Relaxed surfaces of MgB2O4 (P21/c)

Miller indices refer to the conventional cell with roughly a = 7.1 Å, b = 7.4 Å, c = 8.6 Å, beta = 96.0°. A slab's termination, or an adsorbate's site, needn't be the most stable one. Unless it was free, the lattice is the bulk crystal's, which may come from another functional.

A (100) slab (32 B, 16 Mg and 64 O atoms), relaxed in r2SCAN:
112
Lattice="7.3739 0 0 0 8.6134 0 0 0 28.7341" pbc="T T F"
O 6.053 3.228 7.303
O 5.008 7.534 7.303
Mg 5.52 0.807 7.423
Mg 5.541 5.114 7.423
O 6.918 1.413 8.565
O 4.085 1.5 8.566
B 6.574 2.881 8.571
O 4.143 5.72 8.565
O 6.976 5.807 8.566
B 4.487 7.187 8.571
B 3.031 0.652 8.903
B 0.656 4.959 8.903
O 0.438 3.62 9.04
O 3.249 7.927 9.04
O 1.83 1.217 9.155
O 1.857 5.523 9.155
O 3.206 3.601 9.359
O 0.481 7.907 9.359
B 0.463 0.716 9.453
B 3.224 5.023 9.453
B 4.234 2.625 9.597
B 6.827 6.932 9.597
O 5.559 3.188 9.666
O 5.502 7.495 9.666
Mg 1.673 2.771 10.472
Mg 2.014 7.078 10.472
O 0.15 1.193 10.83
O 3.888 1.888 10.85
O 3.537 5.5 10.83
O 7.173 6.194 10.85
Mg 5.411 0.324 11.112
Mg 5.65 4.631 11.112
O 1.842 4.199 11.942
O 1.845 8.506 11.942
B 0.533 0.512 12.101
B 3.154 4.818 12.101
B 4.147 2.32 12.25
B 6.914 6.626 12.25
O 4.199 3.77 12.421
O 6.862 8.077 12.421
O 5.504 1.757 12.545
O 6.925 3.756 12.492
O 5.557 6.064 12.545
O 4.136 8.063 12.492
B 2.909 0.165 12.919
B 0.778 4.472 12.919
O 3.167 1.627 13.071
B 6.646 2.452 13.14
O 0.52 5.934 13.071
B 4.415 6.758 13.14
O 0.425 1.543 13.152
O 3.262 5.85 13.152
Mg 5.569 0.334 14.188
O 1.221 3.985 14.222
Mg 5.492 4.641 14.188
O 2.466 8.292 14.222
Mg 1.882 2.103 14.546
O 6.153 2.759 14.512
Mg 1.805 6.41 14.546
O 4.908 7.065 14.512
O 4.112 0.894 15.582
B 0.728 4.292 15.594
O 6.949 5.201 15.582
B 2.959 8.599 15.594
O 6.854 0.81 15.664
O 4.207 5.116 15.664
B 6.596 2.272 15.815
B 4.465 6.579 15.815
O 1.817 0.68 16.189
O 0.449 2.988 16.242
O 1.87 4.986 16.189
O 3.238 7.294 16.242
O 3.175 2.974 16.313
O 0.512 7.28 16.313
B 0.46 0.117 16.485
B 3.227 4.424 16.485
B 4.22 1.926 16.633
B 6.841 6.232 16.633
O 5.532 2.545 16.792
O 5.529 6.851 16.792
Mg 1.724 2.113 17.622
Mg 1.963 6.42 17.622
O 0.201 0.549 17.884
O 3.837 1.244 17.904
O 3.486 4.856 17.884
O 7.224 5.551 17.904
Mg 5.701 3.973 18.262
Mg 5.36 8.28 18.262
O 1.815 3.556 19.068
B 3.14 4.119 19.137
O 1.872 7.863 19.068
B 0.547 8.425 19.137
B 4.15 1.721 19.281
B 6.911 6.028 19.281
O 4.168 3.143 19.375
O 6.893 7.45 19.375
O 5.517 1.22 19.579
O 5.544 5.527 19.579
O 6.936 3.124 19.694
O 4.125 7.43 19.694
B 6.718 1.785 19.831
B 4.343 6.092 19.831
O 0.398 0.937 20.169
O 3.231 1.024 20.169
B 0.8 3.863 20.163
O 3.289 5.243 20.169
O 0.456 5.331 20.169
B 2.887 8.17 20.163
Mg 1.833 1.63 21.312
Mg 1.854 5.937 21.312
O 1.321 3.516 21.431
O 2.366 7.823 21.431

A (102) slab (48 B, 24 Mg and 96 O atoms), relaxed in r2SCAN:
168
Lattice="7.3739 0 0 0 17.117 0 0 0 25.7728" pbc="T T F"
O 5.111 1.638 7.272
O 5.95 10.196 7.272
B 4.713 0.523 7.795
B 6.348 9.082 7.795
O 3.683 6.518 8.017
O 0.003 15.076 8.017
B 4.142 7.804 8.064
B 6.918 16.362 8.064
O 0.391 0.279 8.207
O 3.347 0.276 8.202
O 5.532 7.987 8.244
O 0.34 8.834 8.202
O 3.296 8.838 8.207
O 5.529 16.546 8.244
Mg 5.298 3.017 8.637
Mg 1.896 5.823 8.613
Mg 5.763 11.576 8.637
Mg 1.791 14.382 8.613
O 5.615 5.07 8.674
O 5.446 13.628 8.674
O 0.553 4.51 9.03
O 3.134 13.069 9.03
O 3.335 4.413 9.055
B 4.279 5.463 9.064
O 0.352 12.972 9.055
B 6.782 14.022 9.064
B 3.044 1.124 9.207
B 0.643 9.682 9.207
B 0.416 0.906 9.487
B 3.271 9.464 9.487
B 6.729 4.918 9.624
B 4.332 13.477 9.624
O 1.818 1.491 9.702
O 6.832 1.957 9.695
O 1.869 10.05 9.702
O 4.229 10.516 9.695
O 4.142 1.737 9.832
O 6.919 10.296 9.832
Mg 1.949 3.555 10.209
Mg 1.738 12.114 10.209
Mg 5.693 7.779 10.308
Mg 5.368 16.337 10.308
O 4.292 6.245 10.371
O 1.862 6.756 10.438
O 6.769 14.804 10.371
O 1.825 15.314 10.438
O 6.921 6.163 10.478
O 4.139 14.722 10.478
O 3.488 8.519 10.646
O 0.199 17.078 10.646
O 6.11 3.931 10.657
O 4.951 12.49 10.657
B 6.582 2.603 10.987
B 3.179 7.08 10.954
B 4.479 11.161 10.987
B 0.508 15.638 10.954
B 4.174 1.752 11.316
B 0.787 6.182 11.278
B 6.887 10.31 11.316
B 2.9 14.741 11.278
O 3.613 0.422 11.679
O 1.253 4.852 11.657
O 0.074 8.98 11.679
O 2.434 13.411 11.657
O 5.523 1.927 11.804
O 0.447 2.615 11.831
O 3.205 2.76 11.752
O 5.538 10.486 11.804
O 3.24 11.173 11.831
O 0.482 11.319 11.752
Mg 1.578 0.923 11.966
Mg 5.544 5.307 12.018
Mg 2.109 9.481 11.966
Mg 5.516 13.865 12.018
O 5.581 7.617 12.261
O 5.48 16.176 12.261
O 3.255 6.978 12.428
O 0.432 15.536 12.428
B 0.746 3.851 12.608
O 0.507 6.872 12.558
B 2.94 12.41 12.608
O 3.18 15.431 12.558
B 6.962 7.995 12.675
B 4.099 16.553 12.675
B 3.275 3.293 13.097
B 0.412 11.851 13.097
O 4.194 4.416 13.215
B 4.433 7.437 13.165
O 6.867 12.974 13.215
B 6.627 15.995 13.165
O 6.942 4.31 13.345
O 4.119 12.868 13.345
O 1.894 3.671 13.512
O 1.793 12.229 13.512
Mg 5.796 1.806 13.807
Mg 1.857 5.981 13.754
Mg 5.265 10.365 13.807
Mg 1.83 14.539 13.754
O 6.927 0.114 13.942
O 4.133 8.673 13.942
O 1.851 0.802 13.968
O 6.892 8.527 14.021
O 1.836 9.36 13.968
O 4.169 17.086 14.021
O 3.761 2.307 14.094
O 4.94 6.436 14.115
O 7.3 10.866 14.094
O 6.121 14.994 14.115
B 3.2 0.977 14.457
B 4.473 5.105 14.495
B 0.487 9.536 14.457
B 6.587 13.664 14.495
B 0.792 0.126 14.785
B 6.866 4.208 14.818
B 2.895 8.685 14.785
B 4.195 12.767 14.818
O 7.175 2.768 15.126
O 2.423 7.357 15.116
O 3.886 11.327 15.126
O 1.264 15.915 15.116
O 5.549 4.532 15.335
O 3.234 5.125 15.295
O 5.512 13.09 15.335
O 0.453 13.683 15.295
O 0.605 5.042 15.402
O 3.082 13.601 15.402
Mg 2.006 3.509 15.464
Mg 1.681 12.067 15.464
Mg 5.636 7.733 15.563
Mg 5.424 16.291 15.563
O 3.232 0.992 15.941
O 0.455 9.55 15.941
O 0.542 0.772 16.078
O 5.556 1.238 16.071
B 3.042 6.369 16.148
O 3.145 9.331 16.078
O 5.505 9.796 16.071
B 0.645 14.928 16.148
B 6.958 1.824 16.286
B 4.103 10.382 16.286
B 4.33 1.605 16.566
B 6.731 10.164 16.566
B 0.592 5.824 16.709
O 4.24 6.777 16.742
O 7.021 6.875 16.718
B 3.095 14.383 16.709
O 6.821 15.336 16.742
O 4.039 15.433 16.718
O 1.928 6.218 17.099
Mg 1.611 8.27 17.136
O 1.759 14.777 17.099
Mg 2.076 16.829 17.136
Mg 5.583 5.465 17.16
Mg 5.478 14.023 17.16
O 1.845 3.301 17.529
O 1.842 11.859 17.529
O 6.983 2.45 17.566
O 4.027 2.454 17.571
O 4.078 11.008 17.566
O 7.034 11.012 17.571
B 0.455 3.484 17.709
B 3.231 12.043 17.709
O 7.37 4.77 17.755
O 3.69 13.328 17.755
B 2.661 2.206 17.978
B 1.026 10.764 17.978
O 2.263 1.092 18.501
O 1.424 9.65 18.501
